Relaxed structures from a DFT study of these cases:
- bis(ethylbenzene)molybdenum adsorbed on a full inhibitor layer of bis(dimethylamino)dimethylsilane (bound by SiMe2(NMe2)2 + H* → SiC4H12N* + C2H7N; 1.8 per nm²) on amorphous Al2O3 with 7.2 OH per nm²
- the reaction [C4H12NSi]* + Mo(PhEt)2 → [C4H12NSi]Mo(PhEt)* + PhEt (Mo(PhEt)2 = bis(ethylbenzene)molybdenum) at a full inhibitor layer of bis(dimethylamino)dimethylsilane (bound by SiMe2(NMe2)2 + H* → SiC4H12N* + C2H7N; 1.8 per nm²) on amorphous Al2O3 with 7.2 OH per nm²
- the reaction O-H* + Mo(PhEt)2 → O-Mo(PhEt)(PhEt·H)* (Mo(PhEt)2 = bis(ethylbenzene)molybdenum) at a full inhibitor layer of bis(dimethylamino)dimethylsilane (bound by SiMe2(NMe2)2 + H* → SiC4H12N* + C2H7N; 1.8 per nm²) on amorphous Al2O3 with 7.2 OH per nm²
- bis(ethylbenzene)molybdenum adsorbed on a full inhibitor layer of bis(dimethylamino)dimethylsilane (bound by SiMe2(NMe2)2 + H* → SiC4H12N* + C2H7N; 1.8 per nm²), less one molecule per cell, on amorphous Al2O3 with 7.2 OH per nm²
- the reaction O-H* + Mo(PhEt)2 → O-Mo(PhEt)(PhEt·H)* (Mo(PhEt)2 = bis(ethylbenzene)molybdenum) at a full inhibitor layer of bis(dimethylamino)dimethylsilane (bound by SiMe2(NMe2)2 + H* → SiC4H12N* + C2H7N; 1.8 per nm²), less one molecule per cell, on amorphous Al2O3 with 7.2 OH per nm²
- the reaction [C4H12NSi]* + Mo(PhEt)2 → [C4H12NSi]Mo(PhEt)* + PhEt (Mo(PhEt)2 = bis(ethylbenzene)molybdenum) at a full inhibitor layer of bis(dimethylamino)dimethylsilane (bound by SiMe2(NMe2)2 + H* → SiC4H12N* + C2H7N; 1.8 per nm²), less one molecule per cell, on amorphous Al2O3 with 7.2 OH per nm²

They can include metastable forms and reference structures, such as a clean host or a free molecule. Learned potentials proposed many of the starting structures, and made any amorphous part.

A slab (Al36C4H25NO61Si), relaxed in r2SCAN+rVV10 with the first 52 atoms held:
128
Lattice="10.3634 0 0 -0.0736 10.699 0 0 0 27.5" pbc="T T F"
H 0.559 4.656 6
H 9.607 0.713 6.199
H 5.632 10.403 6.731
O 0.467 5.129 6.829
O 9.748 10.666 6.761
H 9.216 6.821 7.071
O 5.081 10.394 7.52
H 5.85 3.325 7.611
H 1.074 0.032 7.696
O 8.667 6.339 7.703
O 9.895 2.857 7.856
O 7.309 9.059 7.923
O 7.394 1.112 8.008
O 5.21 2.731 8.013
O 2.407 3.369 8.13
Al 9.449 4.684 8.081
Al 1.776 5.05 8.104
O 2.843 6.349 8.106
Al 8.641 10.293 8.097
O 1.708 0.529 8.281
Al 1.059 2.227 8.485
Al 5.694 1.061 8.626
O 7.882 4.029 8.639
O 9.609 8.793 8.656
Al 8.473 2.212 8.85
Al 5.698 9.097 8.78
Al 8.071 7.672 8.858
O 3.776 9.044 9.201
Al 3.864 3.176 9.336
O 0.419 4.942 9.326
O 9.387 0.712 9.424
Al 3.141 7.388 9.432
O 4.031 1.361 9.509
O 6.329 7.542 9.528
Al 2.936 10.63 9.5
O 5.972 10.427 9.972
Al 6.879 4.149 10.114
O 0.801 2.328 10.245
O 5.134 4.168 10.174
Al 10.305 8.272 10.16
O 1.593 7.613 10.329
O 9.011 7.104 10.36
O 7.605 2.534 10.503
O 2.728 4.054 10.619
Al 0.226 0.58 10.739
O 4.096 6.629 10.674
Al 0.954 4.024 10.781
O 1.936 10.629 10.955
O 7.274 5.504 11.122
Al 5.875 6.843 11.183
O 9.971 9.604 11.252
Al 4.009 4.947 11.604
Al 5.88 10.12 11.641
Al 8.892 5.934 11.7
O 10.055 4.546 11.952
Al 8.01 1.817 12.09
Al 1.99 7.265 12.083
O 9.74 1.327 12.214
O 6.366 8.452 12.197
O 4.384 10.536 12.503
O 6.88 0.553 12.579
O 2.475 5.645 12.567
O 5.236 5.969 12.619
O 0.271 7.416 12.659
Al 2.55 10.396 12.687
O 4.51 3.567 12.771
Al 10.1 9.118 12.894
O 2.724 8.536 13.068
O 7.623 3.12 13.18
O 2.309 1.423 13.332
O 8.612 5.922 13.508
O 0.875 10.227 13.531
Al 0.397 1.207 13.713
Al 3.493 2.587 13.835
Al 6.007 3.338 13.784
Al 9.676 4.364 13.808
Al 7.064 8.516 13.88
O 8.814 8.604 13.938
Al 5.358 0.238 14.039
O 0.307 2.92 14.334
Al 2.268 5.355 14.314
Al 5.127 6.15 14.323
O 5.07 1.911 14.502
O 0.548 5.516 14.537
Al 9.956 7.043 14.458
H 1.253 3.253 14.654
O 2.622 3.737 14.802
O 6.488 7.15 14.805
O 6.633 10.006 14.799
O 9.419 0.925 14.948
O 6.041 4.72 14.917
O 3.487 6.574 14.864
Al 2.83 8.332 14.94
O 3.914 9.957 14.913
Al 7.64 5.626 15.089
O 0.962 8.064 15.194
O 8.654 4.133 15.338
Al 8.063 10.65 15.675
Al 9.19 2.522 15.876
O 8.847 6.736 15.94
H 3.933 10.034 15.881
H 0.743 8.378 16.097
H 8.538 7.591 16.317
O 7.648 1.555 16.41
O 3.046 8.529 16.703
O 8.502 9.373 16.753
H 7.073 1.753 17.148
H 9.396 9.34 17.121
H 1.078 5.96 17.228
O 10.172 2.549 17.285
H 0.349 3.317 17.474
H 2.778 5.591 17.558
H 1.642 10.68 17.56
C 1.907 6.145 17.92
Si 2.325 7.963 18.028
H 0.101 0.134 18.236
N 0.785 8.843 18.153
C 0.973 10.293 18.329
H 1.633 5.726 18.891
H 10.02 7.266 18.981
C 10.238 8.316 19.178
H 9.292 8.863 19.164
H 1.394 10.54 19.314
H 4.296 7.68 19.477
C 3.4 8.305 19.511
H 3.73 9.346 19.525
H 0.291 8.406 20.192
H 2.89 8.099 20.455

A slab (Al36C4H25NO61Si), relaxed in r2SCAN+rVV10 with the first 52 atoms held:
128
Lattice="10.3634 0 0 -0.0736 10.699 0 0 0 27.5" pbc="T T F"
H 0.559 4.656 6
H 9.607 0.713 6.199
H 5.632 10.403 6.731
O 0.467 5.129 6.829
O 9.748 10.666 6.761
H 9.216 6.821 7.071
O 5.081 10.394 7.52
H 5.85 3.325 7.611
H 1.074 0.032 7.696
O 8.667 6.339 7.703
O 9.895 2.857 7.856
O 7.309 9.059 7.923
O 7.394 1.112 8.008
O 5.21 2.731 8.013
O 2.407 3.369 8.13
Al 9.449 4.684 8.081
Al 1.776 5.05 8.104
O 2.843 6.349 8.106
Al 8.641 10.293 8.097
O 1.708 0.529 8.281
Al 1.059 2.227 8.485
Al 5.694 1.061 8.626
O 7.882 4.029 8.639
O 9.609 8.793 8.656
Al 8.473 2.212 8.85
Al 5.698 9.097 8.78
Al 8.071 7.672 8.858
O 3.776 9.044 9.201
Al 3.864 3.176 9.336
O 0.419 4.942 9.326
O 9.387 0.712 9.424
Al 3.141 7.388 9.432
O 4.031 1.361 9.509
O 6.329 7.542 9.528
Al 2.936 10.63 9.5
O 5.972 10.427 9.972
Al 6.879 4.149 10.114
O 0.801 2.328 10.245
O 5.134 4.168 10.174
Al 10.305 8.272 10.16
O 1.593 7.613 10.329
O 9.011 7.104 10.36
O 7.605 2.534 10.503
O 2.728 4.054 10.619
Al 0.226 0.58 10.739
O 4.096 6.629 10.674
Al 0.954 4.024 10.781
O 1.936 10.629 10.955
O 7.274 5.504 11.122
Al 5.875 6.843 11.183
O 9.971 9.604 11.252
Al 4.009 4.947 11.604
Al 5.9 10.128 11.644
Al 8.891 5.934 11.697
O 10.05 4.544 11.951
Al 8.025 1.814 12.083
Al 1.985 7.267 12.086
O 9.754 1.33 12.217
O 6.365 8.442 12.185
O 4.393 10.532 12.494
O 6.929 0.536 12.565
O 2.471 5.647 12.569
O 5.236 5.963 12.619
O 0.257 7.423 12.663
Al 2.553 10.383 12.697
O 4.517 3.559 12.767
Al 10.083 9.126 12.896
O 2.729 8.529 13.067
O 7.64 3.115 13.187
O 2.303 1.422 13.331
O 8.604 5.927 13.507
O 0.875 10.215 13.537
Al 0.405 1.197 13.718
Al 3.483 2.592 13.826
Al 6.011 3.317 13.78
Al 9.662 4.356 13.803
Al 7.048 8.497 13.861
O 8.798 8.627 13.959
Al 5.276 0.199 14.07
O 0.289 2.909 14.348
Al 2.261 5.365 14.317
Al 5.12 6.133 14.323
Al 9.95 7.032 14.448
O 5.054 1.896 14.503
O 0.537 5.502 14.53
H 1.225 3.252 14.666
O 2.621 3.743 14.799
O 6.482 7.138 14.806
O 6.576 9.973 14.776
O 6.04 4.704 14.916
O 3.492 6.578 14.868
O 3.809 9.989 14.918
O 9.423 0.901 14.952
Al 2.827 8.343 14.957
Al 7.633 5.628 15.089
O 0.965 8.027 15.171
O 8.649 4.144 15.344
Al 8.013 10.653 15.614
Al 9.148 2.509 15.845
O 8.846 6.744 15.938
H 3.771 10.364 15.874
H 0.918 8.093 16.135
O 7.561 1.577 16.267
H 8.55 7.592 16.328
H 2.49 1.77 16.696
O 2.833 8.41 16.748
H 1.645 0.22 16.829
H 6.808 1.835 16.8
O 8.396 9.435 16.793
C 2.382 0.869 17.309
O 10.086 2.48 17.286
N 3.67 0.176 17.434
H 4.781 1.954 17.377
H 5.901 8.76 17.487
H 8.959 9.676 17.531
H 0.034 3.309 17.646
C 4.676 1.06 18.006
Si 3.5 9.185 17.982
H 5.636 0.544 18.073
H 1.973 1.182 18.276
C 5.229 8.597 18.334
H 5.191 7.519 18.516
H 4.407 1.405 19.015
H 5.678 9.06 19.216
H 1.413 9.415 19.304
C 2.427 9.059 19.501
H 2.353 8.022 19.835
H 2.829 9.646 20.33

A slab (Al36C4H25NO61Si), relaxed in r2SCAN+rVV10 with the first 52 atoms held:
128
Lattice="10.3634 0 0 -0.0736 10.699 0 0 0 27.5" pbc="T T F"
H 0.559 4.656 6
H 9.607 0.713 6.199
H 5.632 10.403 6.731
O 0.467 5.129 6.829
O 9.748 10.666 6.761
H 9.216 6.821 7.071
O 5.081 10.394 7.52
H 5.85 3.325 7.611
H 1.074 0.032 7.696
O 8.667 6.339 7.703
O 9.895 2.857 7.856
O 7.309 9.059 7.923
O 7.394 1.112 8.008
O 5.21 2.731 8.013
O 2.407 3.369 8.13
Al 9.449 4.684 8.081
Al 1.776 5.05 8.104
O 2.843 6.349 8.106
Al 8.641 10.293 8.097
O 1.708 0.529 8.281
Al 1.059 2.227 8.485
Al 5.694 1.061 8.626
O 7.882 4.029 8.639
O 9.609 8.793 8.656
Al 8.473 2.212 8.85
Al 5.698 9.097 8.78
Al 8.071 7.672 8.858
O 3.776 9.044 9.201
Al 3.864 3.176 9.336
O 0.419 4.942 9.326
O 9.387 0.712 9.424
Al 3.141 7.388 9.432
O 4.031 1.361 9.509
O 6.329 7.542 9.528
Al 2.936 10.63 9.5
O 5.972 10.427 9.972
Al 6.879 4.149 10.114
O 0.801 2.328 10.245
O 5.134 4.168 10.174
Al 10.305 8.272 10.16
O 1.593 7.613 10.329
O 9.011 7.104 10.36
O 7.605 2.534 10.503
O 2.728 4.054 10.619
Al 0.226 0.58 10.739
O 4.096 6.629 10.674
Al 0.954 4.024 10.781
O 1.936 10.629 10.955
O 7.274 5.504 11.122
Al 5.875 6.843 11.183
O 9.971 9.604 11.252
Al 4.009 4.947 11.604
Al 5.901 10.129 11.645
Al 8.891 5.934 11.696
O 10.048 4.544 11.949
Al 8.027 1.815 12.082
Al 1.984 7.267 12.086
O 9.755 1.33 12.215
O 6.363 8.442 12.186
O 4.393 10.53 12.495
O 6.933 0.536 12.564
O 2.469 5.646 12.568
O 5.236 5.963 12.619
O 0.256 7.423 12.665
Al 2.552 10.382 12.7
O 4.519 3.558 12.766
Al 10.08 9.127 12.897
O 2.729 8.527 13.069
O 7.646 3.117 13.188
O 2.303 1.421 13.33
O 8.603 5.926 13.506
O 0.873 10.215 13.54
Al 0.403 1.198 13.716
Al 3.484 2.591 13.824
Al 6.014 3.314 13.782
Al 9.656 4.351 13.8
Al 7.047 8.495 13.861
O 8.796 8.627 13.96
Al 5.271 0.196 14.073
O 0.29 2.909 14.342
Al 2.259 5.362 14.317
Al 5.119 6.13 14.322
Al 9.951 7.029 14.448
O 5.053 1.894 14.502
O 0.534 5.498 14.53
H 1.225 3.252 14.659
O 2.622 3.742 14.797
O 6.48 7.137 14.807
O 6.572 9.972 14.777
O 9.416 0.904 14.949
O 6.04 4.702 14.915
O 3.491 6.575 14.867
O 3.802 9.991 14.919
Al 2.828 8.34 14.957
Al 7.632 5.627 15.089
O 0.967 8.023 15.175
O 8.647 4.142 15.346
Al 8.01 10.652 15.614
Al 9.141 2.509 15.849
O 8.846 6.744 15.938
H 3.76 10.368 15.875
H 0.922 8.077 16.14
O 7.56 1.574 16.277
H 8.55 7.592 16.327
H 2.455 1.753 16.674
O 2.841 8.401 16.748
H 1.623 0.198 16.829
O 8.397 9.436 16.794
H 6.835 1.819 16.852
C 2.356 0.859 17.299
O 10.08 2.495 17.29
N 3.651 0.178 17.427
H 4.745 1.966 17.36
H 5.904 8.784 17.503
H 8.969 9.673 17.525
H 0.087 3.32 17.602
C 4.65 1.073 17.993
Si 3.495 9.188 17.983
H 5.615 0.566 18.056
H 1.949 1.18 18.264
C 5.229 8.626 18.348
H 5.207 7.55 18.548
H 4.384 1.417 19.003
H 5.668 9.109 19.225
H 1.399 9.402 19.296
C 2.415 9.056 19.496
H 2.35 8.018 19.831
H 2.809 9.647 20.327

A slab (Al36C20H45MoNO61Si), relaxed in r2SCAN+rVV10 with the first 52 atoms held:
165
Lattice="10.3634 0 0 -0.0736 10.699 0 0 0 30" pbc="T T F"
H 0.559 4.656 6
H 9.607 0.713 6.199
H 5.632 10.403 6.731
O 0.467 5.129 6.829
O 9.748 10.666 6.761
H 9.216 6.821 7.071
O 5.081 10.394 7.52
H 5.85 3.325 7.611
H 1.074 0.032 7.696
O 8.667 6.339 7.703
O 9.895 2.857 7.856
O 7.309 9.059 7.923
O 7.394 1.112 8.008
O 5.21 2.731 8.013
O 2.407 3.369 8.13
Al 9.449 4.684 8.081
Al 1.776 5.05 8.104
O 2.843 6.349 8.106
Al 8.641 10.293 8.097
O 1.708 0.529 8.281
Al 1.059 2.227 8.485
Al 5.694 1.061 8.626
O 7.882 4.029 8.639
O 9.609 8.793 8.656
Al 8.473 2.212 8.85
Al 5.698 9.097 8.78
Al 8.071 7.672 8.858
O 3.776 9.044 9.201
Al 3.864 3.176 9.336
O 0.419 4.942 9.326
O 9.387 0.712 9.424
Al 3.141 7.388 9.432
O 4.031 1.361 9.509
O 6.329 7.542 9.528
Al 2.936 10.63 9.5
O 5.972 10.427 9.972
Al 6.879 4.149 10.114
O 0.801 2.328 10.245
O 5.134 4.168 10.174
Al 10.305 8.272 10.16
O 1.593 7.613 10.329
O 9.011 7.104 10.36
O 7.605 2.534 10.503
O 2.728 4.054 10.619
Al 0.226 0.58 10.739
O 4.096 6.629 10.674
Al 0.954 4.024 10.781
O 1.936 10.629 10.955
O 7.274 5.504 11.122
Al 5.875 6.843 11.183
O 9.971 9.604 11.252
Al 4.009 4.947 11.604
Al 8.891 5.928 11.696
Al 5.908 10.135 11.651
O 10.04 4.528 11.949
Al 8.038 1.814 12.079
Al 1.978 7.263 12.078
O 9.768 1.338 12.221
O 6.356 8.441 12.191
O 6.974 0.521 12.544
O 4.397 10.528 12.511
O 2.459 5.639 12.553
O 5.233 5.96 12.616
O 0.247 7.419 12.654
Al 2.547 10.377 12.707
O 4.522 3.555 12.766
Al 10.07 9.127 12.895
O 2.717 8.52 13.064
O 7.657 3.115 13.194
O 2.294 1.418 13.335
O 8.589 5.908 13.506
O 0.861 10.208 13.554
Al 0.389 1.191 13.733
Al 3.483 2.587 13.814
Al 6.017 3.3 13.787
Al 9.62 4.315 13.799
Al 7.037 8.504 13.867
O 8.788 8.61 13.952
Al 5.223 0.175 14.115
Al 2.249 5.352 14.293
Al 5.118 6.124 14.318
O 0.286 2.895 14.392
Al 9.932 7.018 14.417
O 5.043 1.885 14.498
O 0.519 5.48 14.497
H 1.224 3.249 14.674
O 2.624 3.739 14.796
O 3.483 6.555 14.848
O 6.471 7.137 14.81
O 6.561 9.988 14.784
O 6.036 4.696 14.909
O 3.748 9.984 14.924
O 9.387 0.919 14.96
Al 2.818 8.313 14.951
Al 7.624 5.616 15.097
O 0.96 7.989 15.174
O 8.642 4.13 15.367
Al 7.989 10.675 15.652
Al 9.167 2.512 15.93
O 8.838 6.745 15.924
H 3.611 10.394 15.88
H 0.922 7.987 16.142
H 8.539 7.608 16.286
O 7.565 1.575 16.393
H 2.011 1.567 16.463
H 0.427 5.451 16.648
O 2.868 8.318 16.744
H 1.271 10.638 16.69
O 8.364 9.39 16.77
C 1.989 0.702 17.136
H 4.196 2.104 17.226
H 2.322 4.013 17.24
N 3.346 0.181 17.328
H 7.231 1.709 17.289
O 10.019 2.527 17.416
H 6.509 4.028 17.612
H 5.814 9.058 17.643
H 8.821 9.591 17.588
C 0.71 5.351 17.684
H 5.253 0.84 17.863
C 4.228 1.209 17.858
C 1.8 4.542 18.033
Si 3.352 9.221 17.973
H 1.53 1.044 18.068
H 5.497 5.241 18.401
H 9.389 6.501 18.416
H 9.111 0.607 18.49
C 6.41 4.649 18.507
H 7.267 5.327 18.538
C 5.116 8.896 18.471
C 10.216 5.858 18.688
H 5.21 7.846 18.764
H 3.958 1.503 18.883
Mo -0.02 3.589 19.023
H 1.166 9.251 19.138
H 6.695 1.164 19.235
H 5.442 9.501 19.321
C 2.063 4.189 19.394
C 2.197 9.022 19.425
C 8.871 0.835 19.542
C 7.617 1.641 19.556
H 5.485 3.118 19.705
H 2.92 3.589 19.669
C 6.357 3.776 19.766
H 2.218 7.987 19.777
C 7.591 2.934 19.946
H 8.642 10.566 20.047
C 10.042 1.593 20.096
C 0.281 5.771 20.055
H 0.587 1.009 20.221
H 2.464 9.672 20.262
C 1.344 4.927 20.393
C 8.76 3.547 20.593
H 6.213 4.416 20.644
H 8.819 6.5 20.879
H 10.141 7.632 20.875
C 9.865 2.707 20.959
C 9.893 6.582 21.077
H 8.547 4.428 21.184
H 1.598 4.771 21.432
H 0.121 2.917 21.823
C 10.189 6.28 22.539
H 9.962 5.244 22.796
H 0.875 6.462 22.776
H 9.592 6.924 23.186

A slab (Al36C20H45MoNO61Si), relaxed in r2SCAN+rVV10 with the first 52 atoms held:
165
Lattice="10.3634 0 0 -0.0736 10.699 0 0 0 30" pbc="T T F"
H 0.559 4.656 6
H 9.607 0.713 6.199
H 5.632 10.403 6.731
O 0.467 5.129 6.829
O 9.748 10.666 6.761
H 9.216 6.821 7.071
O 5.081 10.394 7.52
H 5.85 3.325 7.611
H 1.074 0.032 7.696
O 8.667 6.339 7.703
O 9.895 2.857 7.856
O 7.309 9.059 7.923
O 7.394 1.112 8.008
O 5.21 2.731 8.013
O 2.407 3.369 8.13
Al 9.449 4.684 8.081
Al 1.776 5.05 8.104
O 2.843 6.349 8.106
Al 8.641 10.293 8.097
O 1.708 0.529 8.281
Al 1.059 2.227 8.485
Al 5.694 1.061 8.626
O 7.882 4.029 8.639
O 9.609 8.793 8.656
Al 8.473 2.212 8.85
Al 5.698 9.097 8.78
Al 8.071 7.672 8.858
O 3.776 9.044 9.201
Al 3.864 3.176 9.336
O 0.419 4.942 9.326
O 9.387 0.712 9.424
Al 3.141 7.388 9.432
O 4.031 1.361 9.509
O 6.329 7.542 9.528
Al 2.936 10.63 9.5
O 5.972 10.427 9.972
Al 6.879 4.149 10.114
O 0.801 2.328 10.245
O 5.134 4.168 10.174
Al 10.305 8.272 10.16
O 1.593 7.613 10.329
O 9.011 7.104 10.36
O 7.605 2.534 10.503
O 2.728 4.054 10.619
Al 0.226 0.58 10.739
O 4.096 6.629 10.674
Al 0.954 4.024 10.781
O 1.936 10.629 10.955
O 7.274 5.504 11.122
Al 5.875 6.843 11.183
O 9.971 9.604 11.252
Al 4.009 4.947 11.604
Al 5.9 10.134 11.645
Al 8.893 5.928 11.696
O 10.047 4.537 11.95
Al 8.032 1.822 12.085
Al 1.984 7.268 12.08
O 9.756 1.326 12.225
O 6.361 8.446 12.185
O 4.391 10.533 12.496
O 6.921 0.553 12.567
O 2.467 5.647 12.562
O 5.234 5.962 12.619
O 0.255 7.419 12.656
Al 2.549 10.388 12.698
O 4.535 3.549 12.755
Al 10.084 9.127 12.895
O 2.723 8.532 13.062
O 7.664 3.134 13.187
O 2.309 1.42 13.338
O 8.596 5.914 13.508
O 0.871 10.217 13.545
Al 0.397 1.199 13.738
Al 3.496 2.591 13.815
Al 6.027 3.312 13.78
Al 9.635 4.326 13.81
Al 7.044 8.491 13.86
O 8.793 8.616 13.94
Al 5.277 0.198 14.069
O 0.305 2.913 14.349
Al 2.252 5.368 14.307
Al 5.114 6.126 14.322
Al 9.94 7.023 14.425
O 5.06 1.894 14.505
O 0.524 5.49 14.528
H 1.233 3.256 14.642
O 2.652 3.756 14.783
O 6.473 7.134 14.805
O 6.578 9.972 14.771
O 6.038 4.697 14.917
O 3.486 6.576 14.859
Al 2.819 8.336 14.945
O 3.814 9.979 14.921
O 9.434 0.927 14.986
Al 7.627 5.619 15.093
O 0.957 8.01 15.163
O 8.652 4.141 15.377
Al 8.008 10.678 15.6
O 8.825 6.767 15.922
H 3.777 10.34 15.876
Al 9.167 2.522 15.969
H 0.936 8.023 16.131
O 7.517 1.594 16.231
H 8.529 7.626 16.293
H 2.442 1.688 16.694
H 6.721 1.841 16.702
O 2.816 8.386 16.734
H 1.646 0.112 16.805
O 8.4 9.446 16.769
H 1.767 4.062 16.851
H 10.208 5.621 17.069
C 2.347 0.784 17.307
O 10.066 2.461 17.404
H 5.92 8.834 17.371
H 9.102 9.646 17.393
N 3.653 0.129 17.462
H 4.715 1.939 17.458
C 1.513 4.452 17.828
C 0.392 5.312 17.944
Si 3.523 9.126 17.965
H 5.608 0.536 18.115
C 4.631 1.023 18.06
H 5.256 7.463 18.247
C 5.274 8.556 18.208
H 1.901 1.093 18.259
H 8.392 0.832 18.38
H 7.238 2.982 18.65
H 7.464 5.567 18.694
H 2.985 3.218 18.828
C 2.152 3.897 18.94
H 4.359 1.332 19.082
H 5.743 8.914 19.128
Mo 10.256 3.454 19.185
H 5.977 4.734 19.16
C -0.022 5.728 19.233
H 9.537 6.443 19.347
H 1.47 9.196 19.349
C 8.367 1.203 19.403
C 7.975 2.655 19.376
C 6.777 5.383 19.524
C 2.509 8.901 19.514
H 0.049 0.333 19.694
H 6.323 6.332 19.808
H 2.5 7.846 19.806
H 7.648 0.567 19.955
C 9.75 1.144 19.975
C 1.713 4.281 20.251
C 8.268 3.51 20.433
C 0.721 5.295 20.354
H 2.895 9.482 20.356
C 7.507 4.777 20.713
H 4.322 4.842 20.919
C 10.125 1.981 21.004
H 8.19 5.515 21.146
H 2.863 2.826 21.291
C 9.365 3.158 21.275
H 0.39 5.588 21.346
C 2.477 3.837 21.46
H 6.777 4.549 21.501
H 0.671 1.804 21.565
C 3.638 4.787 21.767
H 3.27 5.796 21.962
H 9.624 3.792 22.112
H 1.808 3.785 22.326
H 4.201 4.453 22.641

A slab (Al36C12H35MoNO61Si), relaxed in r2SCAN+rVV10 with the first 52 atoms held:
147
Lattice="10.3634 0 0 -0.0736 10.699 0 0 0 30" pbc="T T F"
H 0.559 4.656 6
H 9.607 0.713 6.199
H 5.632 10.403 6.731
O 0.467 5.129 6.829
O 9.748 10.666 6.761
H 9.216 6.821 7.071
O 5.081 10.394 7.52
H 5.85 3.325 7.611
H 1.074 0.032 7.696
O 8.667 6.339 7.703
O 9.895 2.857 7.856
O 7.309 9.059 7.923
O 7.394 1.112 8.008
O 5.21 2.731 8.013
O 2.407 3.369 8.13
Al 9.449 4.684 8.081
Al 1.776 5.05 8.104
O 2.843 6.349 8.106
Al 8.641 10.293 8.097
O 1.708 0.529 8.281
Al 1.059 2.227 8.485
Al 5.694 1.061 8.626
O 7.882 4.029 8.639
O 9.609 8.793 8.656
Al 8.473 2.212 8.85
Al 5.698 9.097 8.78
Al 8.071 7.672 8.858
O 3.776 9.044 9.201
Al 3.864 3.176 9.336
O 0.419 4.942 9.326
O 9.387 0.712 9.424
Al 3.141 7.388 9.432
O 4.031 1.361 9.509
O 6.329 7.542 9.528
Al 2.936 10.63 9.5
O 5.972 10.427 9.972
Al 6.879 4.149 10.114
O 0.801 2.328 10.245
O 5.134 4.168 10.174
Al 10.305 8.272 10.16
O 1.593 7.613 10.329
O 9.011 7.104 10.36
O 7.605 2.534 10.503
O 2.728 4.054 10.619
Al 0.226 0.58 10.739
O 4.096 6.629 10.674
Al 0.954 4.024 10.781
O 1.936 10.629 10.955
O 7.274 5.504 11.122
Al 5.875 6.843 11.183
O 9.971 9.604 11.252
Al 4.009 4.947 11.604
Al 5.885 10.12 11.644
Al 8.894 5.935 11.697
O 10.055 4.551 11.948
Al 8.012 1.816 12.088
Al 1.987 7.265 12.085
O 9.742 1.327 12.209
O 6.374 8.449 12.195
O 4.389 10.52 12.521
O 6.889 0.548 12.576
O 2.478 5.648 12.57
O 5.232 5.974 12.622
O 0.259 7.412 12.647
Al 2.55 10.393 12.685
O 4.514 3.565 12.767
Al 10.103 9.118 12.896
O 2.719 8.535 13.077
O 7.624 3.12 13.175
O 2.324 1.416 13.339
O 8.612 5.927 13.506
O 0.874 10.234 13.529
Al 0.404 1.218 13.706
Al 3.501 2.587 13.838
Al 6.01 3.334 13.783
Al 9.681 4.363 13.804
Al 7.068 8.511 13.875
O 8.819 8.619 13.96
Al 5.361 0.224 14.056
O 0.328 2.934 14.291
Al 2.274 5.35 14.315
Al 5.123 6.15 14.326
Al 9.948 7.033 14.449
O 5.076 1.903 14.496
O 0.555 5.523 14.538
H 1.254 3.256 14.64
O 2.647 3.743 14.809
O 6.486 7.152 14.807
O 6.651 10.003 14.795
O 9.435 0.947 14.942
O 6.039 4.72 14.913
O 3.483 6.58 14.876
Al 2.824 8.325 14.958
O 3.941 9.917 14.954
Al 7.635 5.621 15.086
O 0.941 8.083 15.155
O 8.651 4.13 15.325
Al 8.09 10.649 15.661
Al 9.15 2.522 15.897
O 8.847 6.724 15.932
H 0.64 8.593 15.918
H 3.984 10.005 15.923
H 8.58 7.584 16.319
O 7.67 1.525 16.43
O 2.954 8.51 16.726
O 8.671 9.37 16.706
H 1.953 0.259 17.021
H 4.686 1.077 16.987
H 7.054 1.608 17.172
O 10.192 2.636 17.258
H 0.216 3.492 17.441
H 6.17 9.835 17.487
H 8.57 9.505 17.652
H 0.334 10.663 17.84
H 1.268 6.235 17.926
H 0.137 7.577 17.901
C 1.46 0.225 17.994
C 5.06 0.911 17.995
Si 2.497 8.349 18.245
C 5.924 10.552 18.265
H 1.503 1.223 18.425
C 1.033 7.196 18.396
H 3.922 2.573 18.845
N 2.092 9.965 18.848
C 4.64 1.785 19.047
H 4.41 7.015 18.965
H 7.289 8.462 19.095
H 0.774 6.997 19.439
H 9.103 10.325 19.369
C 3.814 7.791 19.458
Mo 4.161 10.359 19.548
C 6.379 10.324 19.605
H 4.641 8.468 19.857
C 7.314 9.19 19.916
C 8.747 9.667 20.169
H 3.35 7.331 20.335
H 9.44 8.829 20.263
C 1.837 10.064 20.277
C 5.082 1.53 20.37
H 1.136 0.105 20.486
C 6.009 0.48 20.649
H 1.544 9.113 20.731
H 6.961 8.654 20.804
H 2.729 10.471 20.898
H 8.793 10.255 21.087
H 4.694 2.128 21.187
H 6.325 0.29 21.667
